Relaxed structures from a DFT study of a free-standing (110) film of 8 cation layers cut from tetragonal (P42/nmc) Hf0.5Zr0.5O2; indexed on a 3.6 × 3.6 × 5.2 Å cell, Hf and Zr in alternate planes, with 2 H2O taken up on each face per 26 Å² cell

They can include metastable forms, forms that only their symmetry keeps from distorting, and reference structures, such as a clean host or a free molecule. Many lattices were held, and may come from another functional. Learned potentials proposed many of the starting structures, and made any amorphous part.

A film (8 H, 8 Hf, 36 O and 8 Zr atoms), relaxed in r2SCAN+rVV10:
60
Lattice="5.0625 0 0 0 5.1806 0 0 0 35.8" pbc="T T F"
H 1.182 1.241 6.993
H 1.28 3.807 6.979
H 2.791 2.408 7.706
H 4.797 4.996 7.725
O 0.918 0.886 7.845
O 1.57 3.454 7.824
O 3.46 1.715 7.927
O 4.137 4.288 7.935
Zr 2.563 0.01 9.04
Hf 5.019 2.604 9.047
O 1.172 4.118 10.241
O 3.881 1.061 10.306
O 1.341 1.543 10.261
O 3.699 3.636 10.315
Hf 2.521 2.561 11.579
Zr 0.011 5.161 11.571
O 1.256 1.042 12.833
O 3.781 1.549 12.849
O 1.282 3.616 12.827
O 3.826 4.123 12.859
Hf 5.059 2.592 14.101
Zr 2.54 5.179 14.102
O 3.802 1.047 15.37
O 1.271 1.561 15.365
O 3.794 3.619 15.374
O 1.26 4.133 15.361
Hf 2.53 2.588 16.636
Zr 0.001 5.18 16.635
O 1.266 1.048 17.9
O 3.798 1.56 17.9
O 1.266 3.622 17.901
O 3.798 4.134 17.9
Hf 0.002 2.588 19.165
Zr 2.531 5.179 19.166
O 3.793 1.047 20.431
O 1.262 1.56 20.436
O 3.801 3.618 20.427
O 1.273 4.132 20.44
Hf 2.537 2.591 21.699
Zr 5.055 5.178 21.699
O 3.77 4.121 22.942
O 1.277 1.041 22.968
O 3.815 1.548 22.951
O 1.252 3.615 22.973
Hf 0.013 2.56 24.222
Zr 2.523 5.16 24.23
O 3.716 1.059 25.494
O 1.194 1.542 25.539
O 3.898 3.634 25.486
O 1.362 4.117 25.56
Zr 5.033 0.009 26.761
Hf 2.578 2.603 26.754
O 4.136 1.714 27.873
O 3.46 4.288 27.866
O 1.615 0.884 27.956
O 0.964 3.453 27.977
H 4.805 2.407 28.095
H 2.8 4.996 28.076
H 1.35 1.241 28.808
H 1.254 3.807 28.821

A film (8 H, 8 Hf, 36 O and 8 Zr atoms), relaxed in r2SCAN+rVV10:
60
Lattice="5.0625 0 0 0 5.1806 0 0 0 35.9" pbc="T T F"
H 4.107 0.961 7.008
H 1.587 1.623 7.014
H 3.23 3.459 7.374
H 0.69 4.303 7.39
O 0.99 1.049 7.513
O 3.528 1.551 7.509
O 1.258 3.75 7.947
O 3.8 4.003 7.936
Zr 2.42 0.159 8.902
Hf 4.955 2.422 8.886
O 4.282 0.67 9.842
O 1.727 1.92 9.868
O 4.263 3.251 10.608
O 1.759 4.508 10.64
Hf 2.42 2.75 11.597
Zr 4.945 5.016 11.585
O 1.159 1.234 12.57
O 3.688 1.371 12.563
O 1.155 3.801 12.977
O 3.688 3.941 12.969
Hf 4.948 2.424 13.941
Zr 2.411 0.157 13.954
O 4.27 0.675 14.916
O 1.711 1.912 14.949
O 4.244 3.261 15.654
O 1.739 4.498 15.686
Zr 4.944 5.018 16.647
Hf 2.419 2.75 16.661
O 1.159 1.228 17.639
O 3.689 1.377 17.629
O 1.158 3.797 18.037
O 3.69 3.947 18.028
Zr 2.411 0.155 19.02
Hf 4.948 2.426 19.006
O 4.258 0.684 19.988
O 1.698 1.905 20.024
O 4.237 3.269 20.711
O 1.732 4.494 20.744
Hf 2.426 2.747 21.724
Zr 4.95 5.025 21.71
O 1.167 1.216 22.732
O 3.695 1.39 22.709
O 1.164 3.778 23.091
O 3.694 3.97 23.079
Zr 2.404 0.14 24.105
Hf 4.947 2.443 24.08
O 4.158 0.759 25.113
O 1.602 1.842 25.178
O 4.194 3.371 25.712
O 1.663 4.415 25.763
Hf 2.521 2.727 26.781
Zr 4.996 5.084 26.765
O 4.073 1.635 27.744
O 1.563 0.955 27.816
H 4.744 2.319 27.964
O 3.439 4.29 27.976
O 0.919 3.444 28.052
H 2.809 5.036 28.103
H 1.255 1.355 28.636
H 1.182 3.83 28.892
